Relaxed surfaces of NdZnAsO (R-3m)

Miller indices refer to the conventional cell with roughly a = 4.0 Å, c = 31.1 Å. A slab's termination, or an adsorbate's site, needn't be the most stable one. Unless it was free, the lattice is the bulk crystal's, which may come from another functional.

A (10-14) slab (8 As, 8 Nd, 8 O and 8 Zn atoms), relaxed in PBEsol:
32
Lattice="4.02 0 0 0 11.4429 0 0 0 26.8551" pbc="T T F"
O 0 11.256 8.083
Zn 0 5.586 8.218
As 2.01 6.917 8.254
As 0 3.186 8.528
Nd 2.01 0.773 8.675
Nd 0 9.177 8.934
Zn 2.01 4.165 9.523
O 2.01 10.123 9.718
Zn 2.01 6.996 10.771
O 2.01 1.249 10.979
Nd 0 2.266 11.743
As 0 8.17 11.711
As 2.01 4.665 11.909
Nd 2.01 10.558 12.002
Zn 0 5.82 12.698
O 0 0.141 12.769
O 0 2.684 14.086
Zn 0 8.447 14.157
Nd 2.01 3.71 14.853
As 2.01 9.602 14.946
Nd 0 0.559 15.112
As 0 6.097 15.144
O 2.01 1.575 15.876
Zn 2.01 7.272 16.084
O 2.01 4.144 17.137
Zn 2.01 10.102 17.332
Nd 0 5.09 17.921
Nd 2.01 2.052 18.18
As 0 11.081 18.327
As 2.01 7.351 18.601
Zn 0 8.682 18.637
O 0 3.012 18.772

A (0001) slab (2 As, 2 Nd, 2 O and 2 Zn atoms), relaxed in PBEsol:
8
Lattice="4.02 0 0 -2.01 3.4815 0 0 0 24.1845" pbc="T T F"
Zn 0 0 8.049
As 0 2.321 8.444
Nd 2.01 1.16 10.632
O 0 0 11.216
O 2.01 1.16 12.968
Nd 0 0 13.552
As 0 2.321 15.741
Zn 2.01 1.16 16.135
